Relaxed structures: amorphous SiO2/HfO2 with an oxide layer of 75% Gd and 25% Sc

Each slab has the added oxide between SiO2 below and HfO2 above. Learned potentials melted, quenched and relaxed it. DFT then relaxed only its middle, for up to 12 steps.

A slab (Gd6Hf24O108Sc2Si24), relaxed in r2SCAN:
164
Lattice="10.5 0 0 0 10.5 0 0 0 29" pbc="T T F"
O 3.771 7.743 5.142
O 9.585 5.311 5.245
O 9.933 0.17 5.42
O 9.465 2.635 5.368
O 1.26 6.575 5.419
O 5.697 9.625 5.422
O 1.648 9.165 5.519
O 7.476 1.032 5.783
Si 2.315 7.725 5.838
O 9.752 8.157 5.798
O 6.062 6.858 5.913
Si 5.131 8.196 5.929
Si 10.224 6.617 5.983
Si 9.016 1.282 6.136
O 4.958 1.707 6.119
Si 0.182 9.459 6.136
Si 6.038 0.501 6.245
Si 9.757 3.975 6.173
O 5.662 4.224 6.487
O 0.708 3.971 6.89
Si 4.71 3.021 7.057
O 3.136 3.356 7.085
Si 5.891 5.716 7.087
O 8.655 4.036 7.362
O 2.402 7.455 7.448
O 4.741 8.423 7.499
O 9.818 6.382 7.555
O 0.458 9.829 7.711
O 6.136 0.165 7.805
O 9.345 1.273 7.757
Si 1.774 3.389 7.956
O 4.539 5.926 7.978
O 7.151 5.95 8.076
Si 8.667 5.42 8.196
Si 3.788 7.325 8.255
O 1.317 1.88 8.386
Si 0.189 0.711 8.545
O 5.104 2.772 8.601
O 2.133 3.948 9.445
Si 5.897 10.343 9.361
O 6.869 9.048 9.64
O 9.095 5.491 9.757
O 3.644 7.577 9.852
O 4.397 9.979 9.916
O 10.322 0.439 10.073
Si 5.453 2.607 10.135
O 6.218 1.171 10.274
O 6.366 6.368 10.523
O 6.515 3.696 10.689
Si 6.771 7.926 10.802
Si 2.479 3.2 10.913
Si 4.091 8.729 10.935
O 4.103 2.823 11.005
O 1.804 1.718 11.103
Si 9.031 6.201 11.203
O 8.324 7.72 11.322
Si 0.339 1.11 11.484
Si 6.533 5.099 11.527
O 5.526 8.432 11.707
O 1.962 4.178 12.043
O 10.365 6.379 12.042
O 9.921 2.31 12.094
O 8.1 5.182 12.085
O 3.051 8.936 12.125
O 0.225 10.434 12.586
O 5.596 4.988 12.784
Gd 0.086 4.206 13.025
Gd 10.06 8.37 13.176
Gd 5.945 3.058 13.626
Si 2.772 8.976 13.758
O 8.446 9.732 13.999
O 2.62 0.093 14.104
O 1.429 8.214 14.098
Gd 9.611 1.22 14.321
O 7.955 2.643 14.325
O 3.988 2.532 14.42
O 0.779 2.812 14.501
O 3.972 8.389 14.691
Si 3.451 1.116 15.012
O 9.198 7.727 15.431
Si 8.399 9.138 15.523
O 4.789 0.367 15.552
O 5.952 3.852 15.697
O 9.725 4.751 15.744
O 6.867 8.984 16.042
Sc 8.003 3.519 16.205
O 2.642 1.747 16.3
O 2.561 4.575 16.32
Hf 4.976 8.976 16.263
O 9.218 10.278 16.35
O 9.606 2.235 16.438
Hf 4.167 3.441 16.447
Hf 0.759 3.502 16.358
Gd 9.604 6.429 17.311
O 4.695 7.492 17.803
O 7.741 4.825 17.859
O 1.129 7.441 17.918
O 7.597 2.187 17.998
O 4.501 4.848 17.996
O 0.654 4.876 18.014
O 4.559 10.054 17.997
Hf 9.543 0.978 18.053
O 4.559 2.257 18.108
Sc 2.484 5.881 18.138
O 7.663 7.396 18.111
O 0.84 2.332 18.152
Gd 2.52 0.825 18.43
Hf 6.169 6.005 18.464
O 0.467 10.183 18.636
Hf 6.175 0.782 18.682
O 8.027 10.289 18.756
Hf 1.032 8.491 19.598
Hf 4.353 8.593 19.634
Hf 4.309 3.517 19.734
Hf 7.899 3.515 19.66
Hf 0.692 3.633 19.709
O 2.562 4.543 19.696
Hf 7.764 8.559 19.706
O 2.711 9.675 19.839
O 6.138 4.584 19.924
O 9.515 2.037 19.991
O 9.488 4.623 19.969
O 2.732 7.195 20.035
O 9.631 7.758 20.034
O 6.008 9.761 20.011
O 6.081 7.23 20.124
O 6.109 2.034 20.179
O 2.747 2.086 20.172
O 0.869 3.197 21.774
O 4.375 3.196 21.768
O 7.873 3.197 21.771
O 0.874 8.448 21.784
O 4.376 8.449 21.784
O 7.878 8.451 21.785
O 0.873 0.67 21.971
O 4.374 0.669 21.971
O 7.874 0.67 21.978
O 0.875 5.922 21.972
O 4.375 5.922 21.967
O 7.874 5.925 21.973
Hf 2.624 1.786 22.254
Hf 6.124 1.785 22.256
Hf 9.623 1.788 22.26
Hf 2.626 7.039 22.265
Hf 6.125 7.04 22.264
Hf 9.625 7.04 22.266
Hf 4.374 4.449 23.352
Hf 7.872 4.449 23.356
Hf 0.874 4.45 23.358
Hf 0.874 9.704 23.367
Hf 4.373 9.703 23.367
Hf 7.874 9.702 23.371
O 2.625 3.157 23.723
O 6.123 3.155 23.725
O 9.62 3.157 23.731
O 2.624 8.41 23.738
O 6.125 8.407 23.74
O 9.627 8.409 23.741
O 2.624 0.353 23.788
O 6.121 0.35 23.792
O 9.625 0.352 23.792
O 2.626 5.598 23.786
O 6.122 5.596 23.785
O 9.624 5.598 23.786

A slab (Gd6Hf24O108Sc2Si24), relaxed in r2SCAN:
164
Lattice="10.5 0 0 0 10.5 0 0 0 29" pbc="T T F"
O 0.125 0.099 5.108
O 0.422 7.996 5.165
O 2.744 9.601 5.315
O 8.546 9.056 5.412
O 8.246 1.367 5.532
Si 1.164 9.407 5.574
O 7.656 3.997 5.716
O 8.871 6.288 5.675
Si 9.131 0.048 5.814
Si 9.46 7.758 5.895
O 4.395 0.877 6.264
O 6.388 6.367 6.252
O 4.925 8.612 6.33
Si 7.792 2.586 6.522
Si 7.702 5.45 6.451
Si 3.871 9.848 6.5
O 3.899 6.18 6.972
Si 5.206 7.167 7.013
O 3.931 3.467 7.076
O 6.352 2.299 7.176
O 1.158 9.436 7.185
Si 4.771 2.083 7.308
O 9.299 10.493 7.444
O 9.624 7.905 7.531
O 8.867 2.793 7.733
Si 3.706 4.853 7.908
Si 10.282 9.322 7.991
O 7.91 5.144 8.056
O 3.472 9.816 8.087
O 2.251 5.004 8.607
O 5.641 7.363 8.578
O 4.45 1.598 8.821
Si 8.786 3.986 8.844
O 10.211 4.637 9.109
O 4.82 4.969 9.116
Si 3.548 0.341 9.318
O 10.471 9.6 9.584
Si 1.123 5.04 9.742
O 2.054 0.692 9.82
Si 5.527 6.269 9.81
O 8.247 3.318 10.193
O 1.011 6.577 10.292
O 6.932 5.766 10.515
O 4.442 10.348 10.584
Si 1.039 10.232 10.679
O 6.005 2.063 10.834
O 1.512 4.093 10.962
O 4.694 6.815 11.111
O 1.946 8.918 11.093
Si 7.444 2.554 11.341
Si 1.411 7.493 11.548
Si 5.015 1.001 11.553
O 8.15 1.228 11.951
Si 7.338 5.37 12.031
O 0.571 0.375 12.063
O 3.781 1.882 12.139
O 7.197 3.776 12.447
O 8.849 5.769 12.402
O 2.517 6.761 12.51
O 0.155 7.643 12.603
Sc 2.108 4.613 12.687
Si 4.568 6.426 12.72
O 5.807 0.295 12.771
O 6.312 6.146 13.034
Si 7.402 0.34 13.136
O 4.05 4.943 13.108
Si 9.866 6.483 13.449
O 7.845 9.37 13.507
Si 3.494 2.087 13.706
O 2.104 2.954 13.854
O 0.57 5.465 13.946
O 4.478 7.51 13.977
Gd 0.906 0.604 14.208
O 7.536 1.448 14.361
O 3.162 0.666 14.457
O 4.717 2.66 14.576
O 9.043 7.098 14.7
Gd 6.7 7.814 14.704
O 10.008 2.659 14.797
Gd 2.3 7.284 14.796
O 1.121 9.003 15.232
Gd 6.425 3.827 15.256
Si 8.814 1.713 15.37
O 9.586 0.32 15.585
Sc 0.951 3.858 15.711
O 6.717 5.835 16.158
Gd 9.55 8.708 16.21
O 1.845 5.704 16.27
O 7.24 9.124 16.335
Gd 4.122 1.442 16.422
O 2.01 2.334 16.463
O 7.986 2.552 16.464
O 5.491 3.124 17.111
O 0.29 3.99 17.799
O 5.655 0.544 17.947
O 0.393 7.841 17.961
Hf 6.98 6.053 18.143
O 8.328 7.61 18.072
O 5.708 7.683 18.114
O 0.485 0.525 18.2
O 3.005 0.527 18.187
O 8.2 0.541 18.229
O 2.912 7.647 18.155
Hf 6.995 2.257 18.293
O 2.828 4.104 18.321
Hf 1.724 5.868 18.288
Hf 6.891 9.369 18.33
O 7.847 4.191 18.356
Hf 1.567 2.342 18.46
Hf 1.639 9.367 18.609
O 5.406 5.618 19.402
Hf 9.442 4.145 19.594
O 0.185 5.83 19.633
Hf 4.328 7.569 19.607
Hf 4.373 0.581 19.701
Hf 9.552 0.598 19.7
O 5.421 2.405 19.714
Hf 4.221 4.05 19.715
Hf 9.564 7.598 19.688
O 0.094 2.432 19.851
O 5.428 9.374 19.876
O 0.227 9.324 20.035
O 2.883 2.277 20.119
O 8.139 2.323 20.095
O 2.948 5.912 20.103
O 8.19 5.969 20.109
O 2.944 9.335 20.145
O 8.174 9.288 20.079
O 4.066 0.604 21.758
O 9.319 0.605 21.77
O 4.067 4.111 21.763
O 9.318 4.108 21.771
O 4.066 7.604 21.76
O 9.319 7.602 21.77
O 1.54 0.604 21.956
O 6.791 0.605 21.96
O 1.537 4.108 21.951
O 6.792 4.106 21.96
O 1.536 7.601 21.956
O 6.791 7.605 21.963
Hf 2.656 2.357 22.238
Hf 2.657 5.855 22.243
Hf 2.655 9.353 22.24
Hf 7.909 2.355 22.251
Hf 7.909 5.857 22.254
Hf 7.907 9.355 22.252
Hf 5.317 0.604 23.345
Hf 5.321 4.105 23.348
Hf 5.316 7.605 23.349
Hf 0.074 0.603 23.351
Hf 0.075 4.104 23.352
Hf 0.072 7.602 23.355
O 4.024 2.356 23.712
O 9.278 2.355 23.725
O 4.022 5.864 23.721
O 9.276 5.861 23.731
O 4.024 9.356 23.713
O 9.28 9.356 23.724
O 1.221 2.357 23.767
O 6.465 2.355 23.772
O 1.221 5.85 23.774
O 6.464 5.853 23.776
O 1.222 9.352 23.773
O 6.465 9.355 23.776

A slab (Gd6Hf24O108Sc2Si24), relaxed in r2SCAN:
164
Lattice="10.5 0 0 0 10.5 0 0 0 29" pbc="T T F"
O 7.008 1.477 5.31
O 7.602 4.289 5.343
O 7.91 9.407 5.395
O 3.692 1.853 5.51
O 3.615 4.779 5.61
O 8.846 6.849 5.568
O 2.352 7.379 5.686
O 5.194 10.15 5.714
O 0.074 8.82 5.918
O 2.514 9.981 6.012
Si 6.789 10.482 5.954
Si 7.038 2.917 6.08
Si 9.007 8.393 6.121
Si 7.943 5.652 6.215
Si 3.836 0.393 6.264
Si 3.943 3.288 6.265
Si 2.973 6.073 6.433
Si 1.629 8.667 6.406
O 6.534 6.389 6.527
O 5.534 3.272 6.62
O 8.116 2.613 7.246
O 1.665 5.462 7.184
O 4.109 6.675 7.439
O 2.869 3.189 7.494
O 8.678 5.124 7.579
O 6.96 10.434 7.575
O 8.649 8.45 7.719
O 0.127 3.354 7.798
O 3.984 0.674 7.869
Si 5.672 6.67 7.859
Si 1.584 4.051 7.962
O 1.655 8.47 8.032
Si 9.042 3.619 8.094
Si 7.398 9.168 8.495
O 6.181 8.06 8.554
O 5.913 5.393 8.827
Si 3.528 0.537 9.473
O 1.659 4.505 9.543
Si 1.723 8.543 9.608
O 8.829 3.48 9.665
O 2.245 1.578 9.75
O 2.94 9.54 9.858
O 8.04 9.675 9.88
O 2.037 7.077 10.242
O 0.298 9.117 10.159
Si 5.578 5.104 10.41
O 3.967 5.178 10.478
Si 2.417 5.53 10.531
O 4.582 0.756 10.641
Si 9.27 9.01 10.706
O 6.129 3.596 10.77
O 8.938 7.411 10.774
Si 9.473 3.477 11.124
Si 1.734 1.872 11.272
O 0.372 2.746 11.263
O 6.125 6.125 11.539
O 9.577 4.998 11.661
O 8.406 2.614 12.026
O 1.502 0.51 12.085
Si 6.748 2.91 12.102
O 1.957 5.246 12.089
Si 9.318 6.541 12.064
O 2.855 2.593 12.239
O 9.249 9.676 12.172
O 6.236 1.489 12.642
O 0.258 7.191 12.646
Gd 4.075 0.683 12.833
Sc 0.631 9.639 13.217
O 6.671 4.014 13.282
Si 1.277 6.112 13.309
O 8.341 6.641 13.302
Hf 6.437 6.144 13.534
O 2.788 9.311 13.527
Gd 8.133 0.547 13.655
O 2.591 6.729 14.048
Gd 2.756 3.811 14.053
O 0.633 4.989 14.274
O 4.721 5.085 14.402
O 10.043 0.029 14.534
O 4.334 2.472 14.62
O 5.799 7.714 14.555
Si 2.561 8.257 14.713
O 4.675 0.065 15.065
O 0.996 8.405 15.082
O 7.677 2.379 15.158
Hf 5.956 3.522 15.268
Gd 9.281 4.098 15.414
O 7.314 5.351 15.361
O 7.53 9.993 15.493
O 1.919 2.214 15.62
Sc 4.541 6.307 15.998
O 3.568 8.247 15.978
Hf 5.686 9.208 16.069
Gd 9.748 9.032 16.311
Hf 3.762 1.457 16.442
O 9.806 2.14 16.363
O 5.68 2.073 16.772
Si 0.837 2.265 16.898
O 5.565 4.676 16.947
Hf 7.709 1.233 17.006
O 2.955 5.94 17.067
O 5.835 7.401 17.189
O 8.637 4.387 17.394
O 0.864 3.764 17.538
Hf 7.266 5.923 17.477
O 8.942 7.187 17.513
O 4.011 10.315 17.616
O 9.19 0.085 17.749
O 3.523 3.13 17.652
O 6.566 10.166 17.782
O 1.332 1.097 17.906
O 0.815 8.865 18.089
Gd 2.883 8.057 18.264
Hf 2.405 4.714 18.481
O 7.223 2.29 18.656
Hf 5.305 3.521 18.746
O 1.473 6.425 19.048
O 6.863 4.878 19.137
Hf 5.253 0 19.242
Hf 0.014 0.149 19.188
Hf 10.172 7.192 19.174
Hf 8.597 3.653 19.301
O 4.106 4.946 19.538
O 4.646 1.822 19.695
O 9.691 1.937 19.71
O 9.502 5.395 19.748
O 4.31 8.882 19.744
O 9.571 8.958 19.832
O 2.753 0.131 21.366
O 8.003 0.114 21.365
O 2.754 3.625 21.359
O 8.003 3.615 21.36
O 2.753 7.133 21.362
O 8.003 7.118 21.363
O 0.032 0.124 21.561
O 5.282 0.122 21.558
O 0.032 3.622 21.561
O 5.282 3.622 21.555
O 0.03 7.127 21.562
O 5.282 7.125 21.557
Hf 4.167 1.873 21.844
Hf 9.418 1.872 21.847
Hf 4.17 5.374 21.841
Hf 9.42 5.371 21.846
Hf 4.166 8.874 21.848
Hf 9.416 8.874 21.85
Hf 6.752 0.117 22.95
Hf 1.508 3.625 22.947
Hf 6.755 3.617 22.945
Hf 1.505 7.128 22.949
Hf 6.753 7.118 22.948
Hf 1.503 0.127 22.952
O 2.801 1.88 23.321
O 8.047 1.866 23.318
O 2.803 5.377 23.313
O 8.052 5.362 23.318
O 2.798 8.879 23.323
O 8.047 8.863 23.324
O 0.357 1.877 23.377
O 5.606 1.87 23.372
O 0.363 5.376 23.372
O 5.61 5.371 23.369
O 0.355 8.879 23.378
O 5.605 8.87 23.376

A slab (Gd6Hf24O108Sc2Si24), relaxed in r2SCAN:
164
Lattice="10.5 0 0 0 10.5 0 0 0 29" pbc="T T F"
O 0.666 5.363 5.125
O 9.705 2.914 5.206
O 2.442 7.147 5.494
O 10.183 0.298 5.633
O 4.953 0.424 5.565
O 7.594 1.298 5.644
O 0.193 8.203 5.731
O 2.316 9.972 5.731
Si 10.303 4.247 5.94
Si 0.956 6.766 5.948
Si 9.18 1.547 5.983
O 4.221 5.457 5.973
O 5.508 2.968 6.1
Si 6.073 1.426 6.247
O 6.653 5.391 6.238
O 4.506 8.368 6.193
Si 0.749 9.684 6.197
Si 3.874 9.891 6.268
O 9.153 5.271 6.399
Si 3.725 6.947 6.43
Si 5.353 4.503 6.617
Si 7.882 5.614 7.243
O 0.578 3.699 7.261
O 0.909 6.389 7.547
O 9.308 1.839 7.582
O 6.154 0.969 7.813
O 0.769 9.697 7.83
O 3.804 10.355 7.832
O 7.91 7.113 7.894
O 3.369 6.848 8.026
O 5.13 4.514 8.238
Si 10.492 2.656 8.357
O 7.689 4.542 8.464
O 1.204 1.643 8.735
Si 2.011 6.292 8.733
O 7.728 9.449 8.682
Si 4.909 0.551 8.782
O 5.759 7.127 9.088
Si 7.207 7.997 9.052
Si 1.151 0.067 9.188
Si 5.214 5.623 9.451
O 4.152 1.775 9.58
O 1.27 5.042 9.57
Sc 7.48 0.664 9.738
O 10.023 3.136 9.778
O 5.661 10.27 9.943
Si 7.736 4.203 10.046
O 2.04 7.389 9.988
O 2.474 10.424 10.104
O 7.538 2.663 10.291
O 10.481 10.25 10.318
O 3.871 5.688 10.371
Si 0.071 4.464 10.492
O 6.376 5.05 10.538
O 9.057 5.125 10.694
O 7.595 7.804 10.675
Si 3.269 1.18 10.852
Si 3.053 6.951 11.233
O 2.15 2.314 11.298
O 7.991 10.471 11.477
Si 7.899 8.945 11.847
O 4.322 7.729 11.857
Si 10.498 9.881 11.904
O 0.608 4.264 12.009
O 3.987 0.699 12.172
O 9.487 8.588 12.225
Gd 6.208 6.542 12.31
O 2.069 6.528 12.448
Si 1.931 3.318 12.539
O 1.395 9.251 12.463
O 10.187 0.617 12.919
O 6.827 8.602 12.985
O 3.151 4.125 13.08
Gd 10.289 6.411 13.06
O 8.16 6.012 13.541
Gd 4.894 9.793 13.495
O 1.209 2.561 13.833
Si 1.735 9.047 14.061
Si 0.448 1.162 14.243
O 5.444 5.824 14.176
Gd 3.194 5.834 14.434
O 3.183 8.47 14.351
O 1.516 0.028 14.738
O 0.538 8.086 14.689
O 0.746 5.461 14.762
O 5.396 0.438 15.167
Hf 7.108 5.349 15.19
O 6.868 3.5 15.304
O 10.107 1.671 15.505
Sc 0.629 3.632 15.738
O 2.49 3.946 16.142
Hf 0.614 6.951 16.387
Gd 5.881 1.971 16.452
O 2.461 6.46 16.544
O 9.483 5.703 16.56
O 6.255 6.06 16.796
Gd 9.4 0.303 17.407
O 7.814 1.721 17.49
O 8.155 9.025 17.733
O 0.797 8.691 17.759
O 0.982 0.994 17.915
O 0.53 3.679 17.869
O 4.412 3.679 17.937
Hf 2.58 4.85 17.945
O 4.042 9.237 17.995
O 7.667 4.234 18.341
Hf 2.337 10.074 18.37
Hf 9.507 5.056 18.487
Hf 5.811 5.23 18.471
O 0.915 6.126 18.523
O 3.917 6.163 18.825
O 5.858 1.515 19.093
Hf 7.672 2.449 19.377
O 9.162 6.763 19.441
O 6.259 6.908 19.403
O 9.429 1.392 19.463
Hf 0.729 2.341 19.473
Hf 4.488 8.023 19.498
Hf 7.744 8.325 19.451
O 2.763 1.153 19.593
Hf 4.287 2.51 19.644
Hf 0.456 7.797 19.613
O 2.438 3.789 19.844
O 2.379 8.824 19.974
O 9.646 3.815 20.071
O 5.905 3.876 20.115
O 9.584 9.176 20.067
O 6.005 9.257 20.085
O 0.751 2.658 21.684
O 4.254 2.656 21.679
O 7.752 2.66 21.679
O 0.759 7.909 21.666
O 4.254 7.907 21.677
O 7.753 7.909 21.67
O 0.759 5.184 21.868
O 4.256 5.183 21.869
O 7.757 5.187 21.867
O 0.757 10.438 21.863
O 4.258 10.435 21.876
O 7.755 10.437 21.87
Hf 9.506 9.324 22.149
Hf 2.507 4.068 22.163
Hf 6.006 4.07 22.158
Hf 9.505 4.072 22.164
Hf 2.506 9.321 22.155
Hf 6.007 9.321 22.16
Hf 0.755 1.403 23.264
Hf 4.257 1.407 23.265
Hf 7.756 1.408 23.263
Hf 0.759 6.66 23.252
Hf 4.258 6.654 23.26
Hf 7.758 6.659 23.255
O 2.506 2.7 23.639
O 6.004 2.701 23.634
O 9.499 2.704 23.641
O 6.01 7.949 23.632
O 2.501 7.952 23.63
O 9.508 7.955 23.62
O 2.502 0.258 23.683
O 6.009 0.258 23.691
O 9.508 0.26 23.68
O 2.509 5.51 23.684
O 6.007 5.508 23.683
O 9.508 5.515 23.682

A slab (Gd6Hf24O108Sc2Si24), relaxed in r2SCAN:
164
Lattice="10.5 0 0 0 10.5 0 0 0 30" pbc="T T F"
O 9.567 7.525 5.507
O 6.724 8.22 5.486
O 1.742 6.793 5.963
O 4.538 7.1 6.007
Si 8.147 7.855 6.275
Si 5.357 8.448 6.424
Si 0.199 6.823 6.486
O 7.968 3.675 6.656
O 10.166 5.298 6.735
Si 3.17 6.574 6.735
O 4.016 9.436 6.766
O 6.979 1.038 6.948
O 5.403 3.307 6.936
O 3.407 5.007 6.987
O 7.877 6.436 7.12
O 8.493 9.266 7.057
Si 6.842 2.643 7.284
Si 8.683 5.002 7.341
O 6.141 8.973 7.781
Si 7.304 10.127 7.769
Si 4.506 4.257 7.903
O 0.11 7.643 7.888
O 3.148 7.397 8.14
Si 3.329 9.028 8.215
O 1.824 9.548 8.464
O 5.345 5.358 8.816
O 6.963 2.756 8.894
O 3.683 3.305 8.914
O 8.854 4.557 8.915
Si 0.592 8.653 9.051
O 7.638 0.006 9.296
O 9.391 1.949 9.541
O 4.172 9.455 9.531
O 10.077 9.801 9.535
Si 8.345 3.214 9.651
Si 9.01 0.409 9.994
O 0.797 7.571 10.287
Si 3.245 4.04 10.4
O 2.139 5.27 10.387
Si 5.488 5.786 10.359
O 4.787 7.189 10.49
Si 4.862 8.751 10.823
O 7.027 5.979 10.879
O 4.617 4.631 11.099
O 8.241 3.512 11.217
Si 1.054 6.222 11.195
O 6.436 9.135 11.18
O 2.659 2.957 11.416
O 8.582 0.321 11.598
O 10.271 5.216 11.572
O 3.928 9.038 12.05
Si 7.074 10.214 12.245
Si 9.182 4.243 12.332
Si 7.502 6.528 12.33
O 8.69 7.624 12.435
O 5.968 0.768 12.635
O 1.511 6.82 12.631
O 1.86 1.193 12.984
Si 2.522 2.713 13.02
O 6.149 7 13.065
O 8.092 5.211 13.163
Gd 3.948 0.142 13.38
Gd 10.233 1.027 13.409
O 9.597 3.142 13.409
O 7.643 9.564 13.646
O 3.954 2.506 13.758
O 1.657 3.737 13.893
Si 8.822 8.433 13.911
O 3.672 6.628 14.002
Si 2.22 7.38 13.966
O 10.133 9.367 14.126
O 2.353 8.987 14.191
Si 5.14 7.184 14.288
O 4.998 8.765 14.715
O 8.576 7.289 15.029
O 1.427 6.909 15.337
O 0.512 1.369 15.48
O 5.78 6.36 15.536
O 4.494 0.554 15.709
Sc 0.999 3.321 15.7
Gd 7.975 5.286 15.677
Gd 4.647 2.758 15.838
Gd 1.18 9.766 15.883
Si 4.763 9.539 16.15
O 6.516 3.694 16.511
O 10.116 4.679 16.532
O 2.824 3.693 16.59
O 10.16 8.561 16.855
Hf 0.422 6.729 17.017
O 3.465 8.95 16.955
O 6.114 9.11 16.954
Sc 5.666 7.002 17.426
O 7.156 5.878 17.857
O 1.149 2.835 18.404
O 4.69 2.859 18.355
O 9.53 6.232 18.448
Hf 6.383 4.059 18.506
O 1.424 5.404 18.491
O 4.568 5.482 18.452
O 1.444 7.902 18.494
O 1.413 0.034 18.57
O 8.129 0.449 18.633
Hf 2.926 3.957 18.614
O 4.663 0.174 18.707
O 8.293 3.401 18.692
Hf 10.141 4.148 18.798
Gd 9.869 9.315 18.919
Hf 6.521 9.744 18.886
Hf 3.034 9.291 19.017
O 5.084 8.111 19.154
O 7.78 8.293 19.327
Hf 1.217 1.442 20.077
Hf 8.424 6.607 20.095
Hf 4.696 1.573 20.151
Hf 8.275 1.736 20.174
O 2.943 2.618 20.195
O 6.423 2.7 20.192
Hf 1.235 6.705 20.167
O 10.064 2.679 20.294
Hf 4.559 6.524 20.254
O 6.507 5.599 20.493
O 2.952 7.835 20.46
O 10.072 7.808 20.524
O 2.987 0.106 20.639
O 10.014 0.243 20.632
O 10.065 5.239 20.61
O 2.973 5.271 20.573
O 6.439 0.169 20.668
O 1.251 1.283 22.27
O 4.763 1.284 22.267
O 8.256 1.29 22.267
O 1.26 6.532 22.262
O 4.754 6.535 22.264
O 8.255 6.537 22.262
O 1.257 4.003 22.458
O 4.756 4.005 22.454
O 8.256 4.01 22.462
O 1.254 9.255 22.459
O 4.755 9.257 22.464
O 8.255 9.26 22.458
Hf 3.006 5.121 22.745
Hf 6.505 5.124 22.744
Hf 10.007 5.122 22.745
Hf 3.005 10.369 22.75
Hf 6.505 10.375 22.752
Hf 10.005 10.375 22.751
Hf 4.757 2.538 23.849
Hf 1.254 7.783 23.848
Hf 8.254 7.787 23.846
Hf 1.255 2.536 23.853
Hf 8.255 2.537 23.853
Hf 4.754 7.784 23.851
O 3.008 1.241 24.219
O 6.51 1.243 24.227
O 10.003 1.242 24.228
O 3.006 6.488 24.22
O 6.504 6.492 24.219
O 10.008 6.491 24.216
O 3.006 3.683 24.275
O 6.503 3.686 24.274
O 10.007 3.685 24.276
O 3.002 8.931 24.278
O 6.505 8.933 24.277
O 10.003 8.932 24.275

A slab (Gd6Hf24O108Sc2Si24), relaxed in r2SCAN:
164
Lattice="10.5 0 0 0 10.5 0 0 0 29" pbc="T T F"
O 8.241 4.316 5.138
O 5.349 4.508 5.271
O 0.232 5.026 5.257
O 10.277 2.437 5.66
O 2.716 5.594 5.671
O 0.695 7.567 5.728
Si 9.689 3.949 5.843
O 0.072 10.287 5.906
Si 6.854 4.629 5.953
O 8.18 1.117 6.1
Si 1.188 6.043 6.075
O 2.595 9.152 6.087
Si 3.985 4.705 6.196
O 5.634 1.477 6.319
O 3.477 3.138 6.435
Si 0.996 9.025 6.394
Si 9.772 1.103 6.458
O 6.851 6.189 6.463
O 5.046 8.304 6.899
Si 7.044 1.832 7.015
Si 4.295 1.884 7.132
O 6.988 3.467 7.104
Si 3.743 9.258 7.236
O 3.729 0.395 7.449
O 4.532 5.652 7.447
Si 5.669 6.847 7.402
O 9.613 4.097 7.471
O 0.929 5.877 7.686
O 0.747 9.041 8.005
O 9.845 1.242 8.109
O 7.288 1.22 8.511
O 4.702 2.615 8.516
Si 10.188 5.199 8.509
O 3.22 8.6 8.629
O 8.946 6.193 8.794
O 6.398 7.083 8.827
Si 8.739 1.054 9.285
Si 1.719 8.587 9.272
O 3.341 4.737 9.444
O 6.253 4.641 9.54
Si 7.332 5.937 9.489
Si 4.758 3.811 9.668
O 0.581 4.686 9.779
O 1.751 7.039 9.913
O 8.972 10.086 9.958
Si 2.025 5.453 10.065
O 8.935 2.153 10.499
O 1.529 9.551 10.5
O 7.607 6.328 11.025
O 4.519 3.207 11.136
Si 8.887 9.764 11.55
O 2.257 5.178 11.684
O 7.298 9.709 11.799
Si 9.437 2.072 12.075
O 9.524 8.399 12.158
Gd 2.716 9.259 12.308
O 9.592 0.456 12.381
Gd 2.704 2.938 12.398
O 0.338 2.755 12.498
Si 7.355 6.278 12.589
O 4.821 9.444 12.612
O 2.671 0.813 12.979
O 0.848 6.854 13.046
Si 6.322 9.328 13.03
Si 2.219 6.024 13.079
O 8.385 2.58 13.228
O 6.337 5.189 13.17
O 6.607 7.627 13.226
O 8.805 6.14 13.328
O 3.577 6.857 13.254
Si 9.882 7.428 13.401
O 4.157 2.414 14.1
Gd 6.325 3.081 14.14
O 2.172 4.832 14.197
O 1.74 9.076 14.174
O 6.807 10.051 14.379
Si 3.033 1.279 14.533
Hf 5.216 6.483 14.554
Gd 10.148 2.626 14.903
O 9.497 7.909 14.896
O 1.697 2.049 15.013
O 4.983 4.772 15.424
O 10.37 4.891 15.387
O 3.583 0.188 15.599
Si 1.458 5.261 15.655
O 4.381 7.798 15.747
O 7.587 4.311 15.778
Sc 8.608 5.933 15.789
Hf 2.52 8.771 15.839
Gd 8.378 9.634 15.817
O 1.745 6.812 15.946
O 6.758 6.956 16.083
O 9.678 0.852 16.202
O 6.245 2.25 16.198
O 1.774 4.305 16.907
O 1.002 9.373 16.937
Hf 5.841 4.051 17.115
Gd 5.153 0.721 17.271
Hf 5.475 7.76 17.53
O 6.648 9.503 17.48
O 9.38 6.041 17.797
O 3.914 9.178 17.766
O 4.444 2.777 17.901
Hf 0.184 0.467 18.004
O 4.748 5.889 17.988
O 9.196 9.372 17.962
O 9.963 2.645 18.106
Sc 0.217 7.869 18.287
Hf 0.422 4.496 18.379
O 2.038 1.082 18.585
O 7.218 4.196 18.713
O 1.452 6.353 18.767
O 7.078 1.008 19.061
O 6.89 7.606 19.155
Hf 7.834 9.602 19.328
Hf 3.225 2.521 19.442
Hf 8.372 2.518 19.394
Hf 3.273 5.848 19.442
O 1.072 9.305 19.368
Hf 8.15 6.05 19.468
Hf 2.968 9.615 19.479
O 1.851 3.986 19.58
O 9.481 0.704 19.829
O 4.213 0.712 19.921
O 9.394 7.624 19.944
O 3.949 7.738 19.912
O 4.323 4.223 20.038
O 9.463 4.363 19.967
O 3.014 2.483 21.563
O 8.264 2.477 21.564
O 3.013 5.979 21.563
O 8.263 5.981 21.563
O 3.012 9.477 21.562
O 8.262 9.48 21.564
O 0.294 2.478 21.759
O 5.542 2.478 21.761
O 0.292 5.974 21.76
O 5.542 5.98 21.758
O 0.29 9.477 21.759
O 5.543 9.479 21.76
Hf 4.43 0.728 22.044
Hf 9.679 0.728 22.046
Hf 4.428 4.229 22.046
Hf 9.678 4.226 22.046
Hf 4.428 7.73 22.045
Hf 9.678 7.726 22.045
Hf 1.766 2.478 23.149
Hf 7.016 2.478 23.15
Hf 1.766 5.975 23.149
Hf 7.014 5.979 23.148
Hf 1.765 9.476 23.146
Hf 7.016 9.478 23.15
O 3.062 0.73 23.515
O 8.313 0.731 23.521
O 3.062 4.231 23.521
O 8.31 4.229 23.518
O 3.063 7.728 23.52
O 8.313 7.729 23.521
O 0.621 0.728 23.572
O 5.87 0.728 23.575
O 0.619 4.226 23.576
O 5.869 4.23 23.573
O 0.621 7.726 23.57
O 5.871 7.731 23.572
